Relaxed structures from a DFT study of Ti on Si's site at the Si core of the basal 90° Shockley partial in SiC (P63mc)

They can include metastable forms and reference structures, such as a clean host or a free molecule. Learned potentials proposed many of the starting structures, and made any amorphous part.

The defect in the dipole's cell (C448Si447Ti, charge +2), relaxed in r2SCAN:
896
Lattice="19.5304 -20.1947 -1.4829 17.7455 20.1947 1.5496 0 0 12.3107" pbc="T T T"
C 7.011 -2.978 -0.084
Si 5.334 -2.252 -0.103
C 19.104 -17.969 -0.027
Si 20.905 -17.344 -0.031
C 20.984 -15.45 -0.008
C 15.69 -15.424 -0.007
Si 17.467 -14.798 -0.003
Si 22.778 -14.826 -0.003
C 17.499 -12.907 0.016
C 22.814 -12.92 0.022
Si 15.738 -12.272 0.018
Si 21.042 -12.286 0.022
Si 26.389 -12.317 0.045
C 10.428 -10.413 0.026
C 15.735 -10.395 0.035
C 21.051 -10.39 0.039
C 26.399 -10.396 0.05
Si 13.962 -9.775 0.035
Si 19.271 -9.76 0.041
Si 24.619 -9.751 0.048
C 8.647 -7.95 0.006
Si 10.419 -7.354 0.038
C 31.823 -5.324 0.034
Si 6.935 -4.85 -0.032
Si 28.186 -4.593 0.035
C 33.754 -2.816 0.005
C 28.181 -2.606 -0.003
Si 31.998 -2.163 0
C 13.939 -7.899 0.052
C 19.248 -7.863 0.059
C 24.615 -7.83 0.061
C 29.978 -7.833 0.054
Si 15.694 -7.257 0.06
Si 21.019 -7.232 0.063
Si 26.4 -7.186 0.063
C 10.411 -5.507 0.062
C 15.642 -5.375 0.084
C 20.964 -5.339 0.082
C 26.386 -5.257 0.076
Si 12.137 -4.817 0.084
Si 17.387 -4.727 0.087
Si 22.729 -4.693 0.089
C 12.082 -2.933 0.131
C 17.273 -2.835 0.109
C 22.601 -2.795 0.118
Si 15.476 -2.218 0.121
Si 20.778 -2.189 0.112
Si 26.223 -2.076 0.137
C 15.254 -0.333 0.148
C 20.587 -0.302 0.119
Si 18.768 0.326 0.117
Si 10.319 -2.406 0.156
Si 13.424 0.279 0.196
Si 24.053 0.377 0.184
C 25.85 -0.217 0.283
C 9.896 -0.573 0.452
C 8.309 -0.557 1.101
C 29.633 -0.199 1.338
C 4.437 -2.874 1.449
Si 7.89 -2.39 1.442
C 2.928 -0.317 1.416
Si 4.76 0.294 1.367
C 4.937 2.184 1.431
Si 6.779 2.768 1.438
Si 18.25 -17.33 1.514
C 23.656 -15.471 1.532
C 18.328 -15.441 1.532
Si 14.836 -14.772 1.534
Si 20.113 -14.811 1.535
Si 7.766 -7.347 1.538
C 7.779 -5.493 1.521
C 31.006 -2.763 1.537
Si 2.715 -2.213 1.453
Si 34.683 -2.189 1.536
Si 29.218 -2.062 1.51
C 34.886 -0.292 1.508
Si 36.691 0.335 1.511
Si 31.425 0.387 1.455
C 31.592 2.274 1.515
Si 33.369 2.887 1.524
Si 28.168 3.031 1.542
C 6.82 4.677 1.494
C 28.18 4.872 1.548
Si 29.95 5.459 1.548
C 12.209 9.776 1.55
Si 10.433 10.43 1.544
C 15.802 12.309 1.53
C 21.1 12.285 1.534
Si 17.587 12.931 1.528
Si 22.871 12.89 1.535
Si 12.248 12.965 1.531
C 17.647 14.825 1.507
C 22.909 14.765 1.512
Si 14.111 15.478 1.509
Si 19.438 15.452 1.502
C 19.556 17.35 1.471
Si 17.816 17.995 1.475
C 14.856 -12.893 1.553
C 20.15 -12.912 1.556
C 25.488 -12.945 1.576
Si 13.093 -12.266 1.555
Si 18.384 -12.281 1.558
Si 23.713 -12.296 1.567
C 13.087 -10.404 1.57
C 18.387 -10.393 1.576
C 23.724 -10.389 1.582
Si 11.312 -9.803 1.568
Si 16.613 -9.763 1.578
Si 21.941 -9.756 1.582
Si 27.292 -9.753 1.592
C 11.301 -7.944 1.578
C 16.586 -7.875 1.596
C 21.927 -7.85 1.599
C 27.298 -7.821 1.598
Si 13.052 -7.296 1.593
Si 18.349 -7.243 1.601
Si 23.704 -7.212 1.602
Si 29.083 -7.181 1.588
C 13.017 -5.424 1.619
C 18.291 -5.355 1.622
C 23.664 -5.308 1.619
C 29.096 -5.24 1.576
Si 9.541 -4.916 1.602
Si 14.749 -4.751 1.627
Si 20.047 -4.715 1.625
Si 25.443 -4.651 1.624
Si 30.931 -4.669 1.566
C 19.925 -2.82 1.647
Si 18.116 -2.201 1.649
C 10.51 2.085 1.648
C 15.938 2.202 1.645
C 21.247 2.231 1.637
C 26.433 2.393 1.635
Si 12.303 2.769 1.645
Si 17.697 2.839 1.634
Si 22.978 2.884 1.636
C 12.237 4.672 1.602
C 17.615 4.727 1.607
C 22.92 4.764 1.605
Si 8.627 5.285 1.56
Si 14.02 5.331 1.601
Si 19.376 5.368 1.602
Si 24.657 5.443 1.595
C 8.636 7.219 1.554
C 13.993 7.239 1.577
C 19.34 7.259 1.58
C 24.642 7.306 1.577
C 29.954 7.323 1.564
Si 12.205 7.861 1.568
Si 17.558 7.881 1.576
Si 22.866 7.901 1.578
Si 28.18 7.929 1.567
C 17.552 9.771 1.556
C 22.856 9.769 1.562
Si 15.777 10.406 1.55
Si 21.088 10.4 1.555
Si 26.396 10.385 1.566
C 9.557 -3.086 1.666
C 14.649 -2.859 1.658
C 25.35 -2.746 1.664
Si 12.864 -2.259 1.679
Si 23.477 -2.16 1.655
C 17.921 -0.315 1.659
C 23.216 -0.279 1.696
Si 16.103 0.31 1.676
Si 21.412 0.342 1.667
C 12.576 -0.377 1.762
Si 10.703 0.186 1.891
Si 26.623 0.55 1.871
Si 7.493 0.208 2.748
Si 28.83 0.548 2.828
C 5.619 -0.359 2.877
Si 20.903 -17.344 3.047
Si 6.935 -4.851 3.045
C 7.011 -2.978 2.994
Si 5.334 -2.252 2.975
C 32.237 -0.266 3.004
Si 2.074 0.322 2.965
Si 34.039 0.351 3.037
C 7.685 2.106 2.968
C 2.24 2.214 2.986
Si 4.057 2.827 2.979
Si 5.931 5.332 3.034
C 14.982 14.838 3.05
C 20.29 14.808 3.046
Si 22.072 15.424 3.042
Si 16.785 15.463 3.044
C 16.902 17.362 3.021
C 19.099 -17.969 3.051
C 20.982 -15.451 3.07
C 15.687 -15.425 3.07
Si 17.465 -14.798 3.073
Si 22.777 -14.827 3.075
C 17.498 -12.908 3.093
C 22.814 -12.921 3.1
Si 15.737 -12.273 3.095
Si 21.042 -12.286 3.099
Si 26.389 -12.318 3.122
C 10.428 -10.415 3.104
C 15.735 -10.396 3.113
C 21.051 -10.39 3.117
C 26.399 -10.397 3.127
Si 13.962 -9.776 3.113
Si 19.271 -9.76 3.119
Si 24.619 -9.751 3.125
C 8.647 -7.951 3.083
C 13.939 -7.9 3.13
C 19.248 -7.863 3.137
C 24.615 -7.83 3.138
C 29.975 -7.829 3.127
Si 10.419 -7.354 3.116
Si 15.694 -7.257 3.138
Si 21.019 -7.232 3.141
Si 26.399 -7.186 3.139
C 10.411 -5.507 3.14
C 26.384 -5.26 3.15
C 31.816 -5.32 3.107
Si 28.179 -4.588 3.111
C 33.739 -2.813 3.076
C 28.169 -2.604 3.079
Si 31.974 -2.158 3.064
C 34.206 2.239 3.06
C 29.011 2.393 3.054
Si 9.544 2.692 3.139
Si 30.771 2.949 3.055
C 9.528 4.626 3.117
C 14.936 4.71 3.146
C 20.275 4.739 3.146
C 25.543 4.838 3.132
C 30.812 4.817 3.08
Si 11.32 5.295 3.132
Si 16.708 5.354 3.141
Si 22.025 5.388 3.139
Si 27.298 5.476 3.094
C 11.311 7.219 3.109
C 16.672 7.252 3.118
C 21.996 7.27 3.12
C 27.294 7.33 3.103
Si 9.531 7.861 3.094
Si 14.885 7.871 3.113
Si 20.218 7.887 3.116
Si 25.518 7.92 3.113
C 9.537 9.785 3.082
C 14.884 9.771 3.093
C 20.208 9.769 3.097
C 25.511 9.775 3.106
Si 13.107 10.411 3.087
Si 18.438 10.404 3.092
Si 23.736 10.39 3.098
C 13.131 12.325 3.071
C 18.459 12.3 3.07
C 23.739 12.261 3.079
Si 14.925 12.94 3.067
Si 20.235 12.92 3.069
C 15.641 -5.375 3.161
C 20.964 -5.338 3.159
Si 12.137 -4.817 3.162
Si 17.387 -4.727 3.165
Si 22.731 -4.697 3.163
C 12.082 -2.933 3.209
C 17.272 -2.834 3.187
C 22.614 -2.8 3.188
Si 10.319 -2.406 3.233
Si 15.476 -2.218 3.199
Si 20.781 -2.188 3.186
Si 26.224 -2.082 3.193
C 15.255 -0.333 3.225
C 20.57 -0.303 3.2
Si 18.761 0.325 3.197
Si 24.03 0.373 3.246
C 13.245 2.171 3.197
C 18.603 2.216 3.177
C 23.863 2.263 3.179
Si 15.017 2.818 3.18
Si 20.349 2.856 3.17
Si 25.559 2.983 3.16
C 25.824 -0.224 3.346
Si 13.425 0.279 3.273
C 9.896 -0.573 3.529
C 8.309 -0.557 4.178
C 29.616 -0.204 4.408
Si 4.761 0.293 4.444
C 4.438 -2.875 4.527
Si 7.89 -2.39 4.519
Si 2.716 -2.213 4.531
C 2.931 -0.317 4.493
Si 31.402 0.389 4.516
C 4.938 2.184 4.509
Si 6.779 2.767 4.516
C 18.003 19.892 4.533
Si 18.247 -17.33 4.592
C 23.656 -15.471 4.61
C 18.325 -15.441 4.61
Si 14.834 -14.772 4.61
Si 20.112 -14.811 4.612
C 14.855 -12.894 4.631
C 20.15 -12.913 4.634
Si 13.091 -12.268 4.632
Si 18.383 -12.281 4.635
Si 23.712 -12.297 4.644
C 13.086 -10.406 4.648
Si 11.312 -9.803 4.645
Si 7.766 -7.347 4.616
C 7.779 -5.494 4.599
Si 30.928 -4.67 4.64
C 30.998 -2.764 4.612
Si 34.673 -2.189 4.608
Si 29.21 -2.068 4.58
C 34.861 -0.291 4.588
Si 36.681 0.335 4.59
C 31.585 2.273 4.588
Si 33.363 2.886 4.596
Si 28.164 3.032 4.599
C 6.82 4.676 4.572
C 28.178 4.871 4.623
Si 8.627 5.285 4.638
Si 29.949 5.458 4.62
C 8.636 7.218 4.632
C 29.954 7.321 4.641
Si 12.204 7.861 4.646
Si 28.18 7.926 4.644
C 12.208 9.776 4.628
C 17.552 9.771 4.634
C 22.857 9.768 4.639
Si 10.431 10.431 4.62
Si 15.778 10.406 4.628
Si 21.088 10.399 4.633
Si 26.396 10.384 4.644
C 15.803 12.309 4.609
C 21.1 12.284 4.612
Si 17.587 12.931 4.606
Si 22.872 12.889 4.613
Si 12.246 12.967 4.606
C 17.647 14.824 4.586
C 22.909 14.765 4.589
Si 14.105 15.48 4.583
Si 19.439 15.452 4.58
C 19.557 17.35 4.55
Si 17.816 17.995 4.553
C 25.488 -12.945 4.654
C 18.387 -10.394 4.654
C 23.724 -10.389 4.659
Si 16.612 -9.763 4.655
Si 21.941 -9.756 4.66
Si 27.292 -9.754 4.669
C 11.301 -7.944 4.655
C 16.586 -7.875 4.674
C 21.926 -7.851 4.677
C 27.297 -7.823 4.674
Si 13.052 -7.296 4.671
Si 18.349 -7.243 4.679
Si 23.703 -7.215 4.68
Si 29.082 -7.183 4.664
C 13.017 -5.424 4.697
C 18.291 -5.355 4.699
C 23.661 -5.31 4.698
C 29.094 -5.242 4.651
Si 9.541 -4.916 4.68
Si 14.749 -4.751 4.705
Si 20.047 -4.715 4.702
Si 25.441 -4.659 4.693
C 9.557 -3.086 4.744
C 14.649 -2.859 4.736
C 19.926 -2.82 4.722
C 25.345 -2.754 4.715
Si 18.116 -2.201 4.726
Si 23.471 -2.166 4.728
C 17.919 -0.315 4.74
Si 21.397 0.341 4.741
C 10.51 2.085 4.725
C 15.937 2.202 4.724
C 21.245 2.231 4.715
C 26.426 2.398 4.697
Si 12.303 2.769 4.723
Si 17.696 2.839 4.712
Si 22.974 2.887 4.706
C 12.237 4.672 4.68
C 17.614 4.727 4.685
C 22.92 4.765 4.683
Si 14.02 5.331 4.679
Si 19.375 5.368 4.68
Si 24.658 5.44 4.668
C 13.993 7.239 4.655
C 19.34 7.259 4.658
C 24.643 7.303 4.656
Si 17.557 7.88 4.654
Si 22.867 7.9 4.655
Si 12.864 -2.259 4.757
C 12.577 -0.377 4.839
C 23.199 -0.283 4.765
Si 16.102 0.31 4.755
Si 26.597 0.556 4.893
Si 10.704 0.186 4.969
Si 7.493 0.208 5.825
Si 28.782 0.558 5.858
C 5.62 -0.359 5.955
Si 2.075 0.322 6.04
C 7.685 2.106 6.045
C 19.101 -17.969 6.127
Si 20.904 -17.344 6.124
C 20.983 -15.45 6.147
C 15.685 -15.422 6.148
Si 6.935 -4.851 6.123
C 7.011 -2.978 6.072
Si 5.334 -2.252 6.053
Si 31.971 -2.162 6.135
C 32.181 -0.263 6.093
Si 34.027 0.356 6.123
C 2.24 2.213 6.063
C 34.196 2.241 6.139
C 29.006 2.386 6.12
Si 4.057 2.827 6.056
Si 30.766 2.951 6.12
Si 5.931 5.331 6.112
C 13.129 12.327 6.147
C 18.459 12.3 6.148
Si 14.924 12.941 6.144
Si 20.236 12.92 6.146
C 14.979 14.841 6.125
C 20.291 14.808 6.124
Si 22.072 15.424 6.12
Si 16.783 15.464 6.12
C 16.896 17.365 6.096
Si 17.466 -14.797 6.152
Si 22.778 -14.827 6.153
C 17.497 -12.907 6.171
C 22.814 -12.921 6.178
Si 15.736 -12.273 6.172
Si 21.042 -12.286 6.177
Si 26.389 -12.317 6.2
C 10.428 -10.416 6.181
C 15.734 -10.397 6.19
C 21.051 -10.391 6.195
C 26.399 -10.397 6.206
Si 13.962 -9.776 6.19
Si 19.271 -9.76 6.196
Si 24.618 -9.752 6.202
C 8.648 -7.951 6.161
C 13.939 -7.9 6.207
C 19.248 -7.863 6.214
C 24.614 -7.833 6.216
C 29.977 -7.833 6.202
Si 10.419 -7.354 6.194
Si 15.694 -7.257 6.215
Si 21.018 -7.233 6.218
Si 26.398 -7.191 6.215
C 10.411 -5.507 6.217
C 15.642 -5.375 6.239
C 20.963 -5.339 6.237
C 26.381 -5.265 6.224
C 31.817 -5.317 6.182
Si 12.137 -4.817 6.239
Si 17.387 -4.727 6.242
Si 22.728 -4.696 6.241
Si 28.179 -4.602 6.186
C 33.736 -2.807 6.15
C 28.164 -2.619 6.158
Si 26.214 -2.111 6.247
Si 9.545 2.692 6.216
Si 20.35 2.856 6.249
Si 25.56 2.986 6.216
C 9.528 4.626 6.195
C 14.935 4.71 6.224
C 20.275 4.739 6.224
C 25.546 4.833 6.212
C 30.809 4.815 6.156
Si 11.32 5.295 6.209
Si 16.707 5.354 6.219
Si 22.025 5.389 6.217
Si 27.302 5.468 6.172
C 11.311 7.219 6.187
C 16.672 7.252 6.196
C 21.996 7.27 6.197
C 27.296 7.322 6.183
Si 9.531 7.861 6.171
Si 14.884 7.871 6.191
Si 20.217 7.887 6.194
Si 25.519 7.917 6.191
C 9.537 9.785 6.159
C 14.884 9.772 6.17
C 20.208 9.769 6.175
C 25.512 9.773 6.184
Si 13.107 10.412 6.164
Si 18.438 10.404 6.169
Si 23.737 10.389 6.176
C 23.74 12.26 6.157
C 12.082 -2.933 6.286
C 17.273 -2.834 6.265
C 22.601 -2.797 6.263
Si 10.319 -2.406 6.311
Si 15.476 -2.218 6.277
Si 20.776 -2.188 6.262
C 15.254 -0.333 6.304
C 20.576 -0.302 6.284
Si 18.762 0.325 6.278
Si 23.989 0.381 6.301
C 13.245 2.171 6.275
C 18.604 2.216 6.256
C 23.863 2.266 6.254
Si 15.017 2.819 6.258
C 25.798 -0.24 6.371
Si 13.425 0.279 6.351
C 9.896 -0.573 6.607
C 8.309 -0.557 7.256
C 29.375 -0.197 7.53
Si 4.761 0.293 7.522
C 4.438 -2.875 7.604
Si 7.89 -2.39 7.597
Si 2.716 -2.213 7.608
C 2.93 -0.317 7.57
Si 31.422 0.428 7.621
C 4.938 2.184 7.586
Si 6.779 2.767 7.594
C 6.82 4.676 7.649
C 19.555 17.35 7.627
Si 17.814 17.995 7.629
C 18.004 19.892 7.606
Si 18.251 -17.329 7.668
C 23.656 -15.471 7.687
C 18.327 -15.44 7.687
Si 14.837 -14.772 7.692
Si 20.113 -14.81 7.69
C 14.853 -12.895 7.709
C 20.15 -12.912 7.711
C 25.488 -12.945 7.732
Si 13.091 -12.268 7.711
Si 18.384 -12.28 7.713
Si 23.713 -12.296 7.722
C 13.086 -10.406 7.725
C 18.387 -10.393 7.731
C 23.725 -10.388 7.738
Si 11.312 -9.803 7.723
Si 16.613 -9.763 7.733
Si 21.94 -9.757 7.738
Si 27.291 -9.752 7.748
C 11.301 -7.944 7.733
Si 7.766 -7.348 7.694
Si 13.052 -7.295 7.748
Si 29.087 -7.19 7.738
C 7.779 -5.494 7.677
C 29.104 -5.257 7.72
Si 30.932 -4.668 7.714
C 25.288 -2.774 7.734
C 31.013 -2.745 7.675
Si 34.675 -2.188 7.684
Si 29.21 -2.111 7.667
C 34.872 -0.29 7.655
Si 36.687 0.335 7.662
C 31.57 2.29 7.672
Si 33.369 2.894 7.678
Si 28.179 3.006 7.672
C 28.177 4.846 7.706
Si 8.627 5.285 7.716
Si 24.66 5.437 7.749
Si 29.947 5.452 7.699
C 8.636 7.219 7.709
C 13.993 7.239 7.732
C 19.34 7.259 7.736
C 24.644 7.3 7.733
C 29.951 7.315 7.719
Si 12.205 7.861 7.724
Si 17.557 7.881 7.732
Si 22.867 7.899 7.733
Si 28.18 7.926 7.721
C 12.208 9.776 7.705
C 17.551 9.771 7.711
C 22.857 9.767 7.717
Si 10.432 10.43 7.696
Si 15.777 10.406 7.706
Si 21.089 10.399 7.711
Si 26.397 10.384 7.721
C 15.802 12.31 7.686
C 21.101 12.284 7.689
Si 17.587 12.931 7.683
Si 22.872 12.889 7.691
Si 12.246 12.967 7.682
C 17.646 14.825 7.662
C 22.909 14.764 7.667
Si 14.105 15.482 7.659
Si 19.438 15.452 7.657
C 16.586 -7.875 7.751
C 21.925 -7.852 7.755
C 27.297 -7.817 7.754
Si 18.349 -7.243 7.756
Si 23.702 -7.218 7.758
C 13.017 -5.424 7.774
C 18.291 -5.355 7.777
C 23.657 -5.316 7.776
Si 9.541 -4.916 7.757
Si 14.749 -4.751 7.783
Si 20.047 -4.715 7.781
Si 25.431 -4.666 7.76
C 9.557 -3.086 7.822
C 14.649 -2.859 7.814
C 19.928 -2.82 7.802
Si 12.864 -2.259 7.835
Si 18.117 -2.202 7.805
Si 23.459 -2.165 7.805
C 17.92 -0.316 7.819
Si 16.102 0.31 7.834
Si 21.407 0.345 7.827
C 10.51 2.085 7.803
C 15.938 2.202 7.802
C 21.251 2.232 7.794
C 26.442 2.367 7.769
Si 12.303 2.769 7.801
Si 17.697 2.84 7.791
Si 22.978 2.893 7.787
C 12.237 4.672 7.758
C 17.615 4.727 7.763
C 22.921 4.766 7.76
Si 14.02 5.331 7.756
Si 19.375 5.369 7.758
C 12.576 -0.377 7.917
C 23.232 -0.275 7.858
Si 26.386 0.563 7.88
Si 10.703 0.186 8.046
Si 7.493 0.208 8.903
C 5.619 -0.359 9.032
C 7.011 -2.978 9.149
Si 5.334 -2.252 9.13
Si 2.076 0.322 9.117
Si 29.07 0.579 9.134
C 7.685 2.106 9.123
C 2.24 2.214 9.14
Si 4.058 2.827 9.133
C 19.103 -17.969 9.204
Si 20.905 -17.344 9.201
C 20.983 -15.45 9.225
C 15.69 -15.422 9.226
Si 17.468 -14.797 9.23
Si 22.778 -14.826 9.23
C 17.498 -12.907 9.249
C 8.647 -7.95 9.239
Si 6.935 -4.851 9.201
C 33.741 -2.809 9.229
C 28.361 -2.692 9.238
Si 31.98 -2.163 9.218
C 32.221 -0.261 9.154
Si 34.047 0.355 9.188
C 34.202 2.242 9.213
C 28.988 2.377 9.23
Si 30.786 2.961 9.229
C 30.804 4.816 9.24
Si 5.931 5.332 9.189
Si 9.531 7.862 9.249
C 9.537 9.787 9.237
C 14.883 9.772 9.248
Si 13.107 10.412 9.241
Si 18.438 10.405 9.247
C 13.129 12.327 9.224
C 18.459 12.3 9.226
C 23.74 12.26 9.235
Si 14.923 12.942 9.221
Si 20.236 12.919 9.224
C 14.978 14.843 9.201
C 20.29 14.808 9.201
Si 22.072 15.423 9.197
Si 16.783 15.465 9.197
C 16.896 17.365 9.173
C 22.814 -12.921 9.255
Si 15.737 -12.272 9.251
Si 21.042 -12.286 9.255
Si 26.389 -12.317 9.278
C 10.428 -10.415 9.258
C 15.734 -10.396 9.267
C 21.051 -10.391 9.273
C 26.399 -10.396 9.283
Si 13.962 -9.776 9.268
Si 19.271 -9.76 9.274
Si 24.621 -9.75 9.28
C 13.939 -7.9 9.285
C 19.248 -7.863 9.292
C 24.618 -7.825 9.294
C 29.977 -7.831 9.283
Si 10.419 -7.354 9.271
Si 15.694 -7.257 9.293
Si 21.018 -7.233 9.296
Si 26.403 -7.178 9.296
C 10.411 -5.507 9.295
C 15.642 -5.375 9.317
C 20.964 -5.339 9.315
C 31.817 -5.316 9.258
C 26.394 -5.222 9.307
Si 12.137 -4.817 9.317
Si 17.387 -4.728 9.32
Si 22.729 -4.698 9.321
Si 28.235 -4.615 9.272
C 17.273 -2.835 9.343
C 22.611 -2.799 9.347
Si 20.78 -2.191 9.343
C 18.606 2.216 9.333
C 23.872 2.277 9.333
Si 9.544 2.692 9.294
Si 15.017 2.819 9.336
Si 20.352 2.857 9.328
Si 25.576 2.977 9.343
C 9.528 4.626 9.273
C 14.935 4.71 9.301
C 20.276 4.739 9.301
C 25.553 4.826 9.285
Si 11.32 5.295 9.287
Si 16.707 5.355 9.297
Si 22.026 5.388 9.297
Si 27.303 5.47 9.253
C 11.311 7.219 9.264
C 16.672 7.252 9.274
C 21.996 7.269 9.275
C 27.296 7.324 9.258
Si 14.884 7.871 9.268
Si 20.218 7.887 9.272
Si 25.52 7.918 9.268
C 20.208 9.768 9.253
C 25.512 9.773 9.261
Si 23.737 10.389 9.254
C 12.082 -2.933 9.364
Si 10.319 -2.406 9.389
Si 15.476 -2.218 9.354
Ti 26.326 -2.199 9.352
C 15.254 -0.333 9.382
C 20.581 -0.303 9.361
Si 13.424 0.279 9.429
Si 18.764 0.325 9.356
Si 24.042 0.41 9.397
C 13.245 2.171 9.352
C 26.006 -0.155 9.489
C 9.896 -0.573 9.685
C 8.309 -0.558 10.334
C 2.93 -0.317 10.648
C 29.675 -0.222 10.626
Si 4.76 0.294 10.599
Si 18.253 -17.329 10.748
C 4.437 -2.875 10.681
Si 7.89 -2.39 10.675
Si 2.716 -2.213 10.685
C 34.877 -0.291 10.732
Si 36.69 0.335 10.739
Si 31.473 0.393 10.715
C 4.938 2.184 10.664
Si 6.779 2.768 10.671
C 6.82 4.677 10.727
C 17.646 14.825 10.74
C 22.909 14.765 10.745
Si 14.107 15.482 10.738
Si 19.438 15.452 10.735
C 19.555 17.35 10.704
Si 17.815 17.995 10.706
C 18.005 19.892 10.682
C 23.657 -15.47 10.765
C 18.329 -15.44 10.765
Si 14.838 -14.769 10.77
Si 20.114 -14.81 10.768
C 14.857 -12.892 10.787
C 20.151 -12.912 10.789
C 25.488 -12.945 10.809
Si 13.093 -12.265 10.79
Si 18.384 -12.28 10.791
Si 23.713 -12.296 10.8
C 13.087 -10.404 10.803
C 18.387 -10.393 10.809
C 23.725 -10.387 10.815
Si 11.312 -9.802 10.801
Si 16.613 -9.763 10.81
Si 21.941 -9.756 10.815
Si 27.292 -9.752 10.825
C 11.301 -7.944 10.81
C 16.586 -7.875 10.829
C 21.926 -7.851 10.832
C 27.299 -7.816 10.831
Si 7.766 -7.347 10.771
Si 13.052 -7.295 10.826
Si 18.349 -7.243 10.834
Si 23.703 -7.215 10.837
Si 29.089 -7.189 10.826
C 7.779 -5.493 10.754
C 29.111 -5.257 10.82
Si 9.541 -4.916 10.835
Si 30.945 -4.677 10.805
C 31.047 -2.771 10.787
Si 34.679 -2.188 10.766
Si 29.273 -2.103 10.756
C 31.592 2.277 10.753
Si 33.375 2.891 10.76
Si 28.164 3.041 10.804
C 12.237 4.672 10.835
C 17.615 4.727 10.84
C 22.923 4.765 10.838
C 28.182 4.873 10.784
Si 8.627 5.286 10.793
Si 14.019 5.331 10.834
Si 19.376 5.369 10.836
Si 24.662 5.436 10.828
Si 29.95 5.462 10.787
C 8.636 7.219 10.787
C 13.992 7.239 10.81
C 19.34 7.259 10.814
C 24.645 7.301 10.808
C 29.954 7.323 10.798
Si 12.205 7.861 10.801
Si 17.557 7.881 10.809
Si 22.868 7.899 10.81
Si 28.18 7.928 10.8
C 12.208 9.776 10.782
C 17.551 9.772 10.789
C 22.857 9.767 10.795
Si 10.432 10.431 10.775
Si 15.777 10.406 10.783
Si 21.088 10.399 10.788
Si 26.396 10.384 10.799
C 15.801 12.31 10.763
C 21.1 12.284 10.767
Si 17.587 12.931 10.761
Si 22.872 12.889 10.768
Si 12.246 12.968 10.759
C 13.017 -5.424 10.852
C 18.291 -5.355 10.855
C 23.659 -5.312 10.853
Si 14.749 -4.751 10.86
Si 20.047 -4.715 10.859
Si 25.431 -4.655 10.872
C 9.557 -3.086 10.899
C 14.649 -2.859 10.891
C 19.927 -2.821 10.88
Si 12.864 -2.259 10.913
Si 18.117 -2.202 10.882
Si 23.465 -2.166 10.896
C 17.92 -0.316 10.895
C 23.264 -0.277 10.923
Si 16.102 0.31 10.911
Si 21.423 0.346 10.895
C 10.51 2.085 10.881
C 15.938 2.202 10.879
C 21.254 2.232 10.869
C 26.438 2.404 10.884
Si 12.302 2.769 10.879
Si 17.697 2.84 10.868
Si 22.982 2.889 10.876
C 25.284 -2.761 10.966
C 12.576 -0.377 10.995
Si 10.703 0.186 11.124
Si 26.664 0.573 11.142
Si 7.492 0.208 11.981
C 5.618 -0.359 12.11
Si 28.855 0.557 12.102
C 32.261 -0.269 12.249
Si 2.075 0.322 12.196
C 7.685 2.106 12.201
C 2.24 2.214 12.218
Si 4.058 2.827 12.211
Si 34.058 0.351 12.277
C 34.21 2.24 12.294
C 29.021 2.4 12.298
Si 30.779 2.955 12.303
C 30.815 4.82 12.316
Si 5.931 5.332 12.267
Si 27.298 5.477 12.334
C 11.311 7.22 12.342
C 27.295 7.33 12.337
Si 9.531 7.862 12.327
Si 14.884 7.872 12.346
Si 20.218 7.887 12.349
Si 25.518 7.919 12.346
C 9.538 9.788 12.315
C 14.883 9.772 12.325
C 20.208 9.769 12.33
C 25.511 9.775 12.339
Si 13.107 10.412 12.319
Si 18.438 10.405 12.324
Si 23.737 10.39 12.331
C 13.129 12.328 12.302
C 18.458 12.3 12.303
C 23.739 12.261 12.312
Si 14.924 12.941 12.299
Si 20.235 12.92 12.301
C 14.979 14.841 12.28
C 20.29 14.808 12.278
Si 22.072 15.424 12.275
Si 16.784 15.464 12.275
C 16.899 17.364 12.251
C 13.245 2.171 12.43
C 18.606 2.216 12.409
C 23.868 2.264 12.415
Si 9.544 2.692 12.372
Si 15.017 2.819 12.413
Si 20.352 2.855 12.405
Si 25.563 2.986 12.416
C 9.527 4.626 12.35
C 14.935 4.71 12.379
C 20.276 4.739 12.378
C 25.545 4.839 12.37
Si 11.32 5.295 12.365
Si 16.707 5.354 12.374
Si 22.026 5.388 12.375
C 16.672 7.252 12.351
C 21.997 7.27 12.352
C 18.005 19.892 13.761
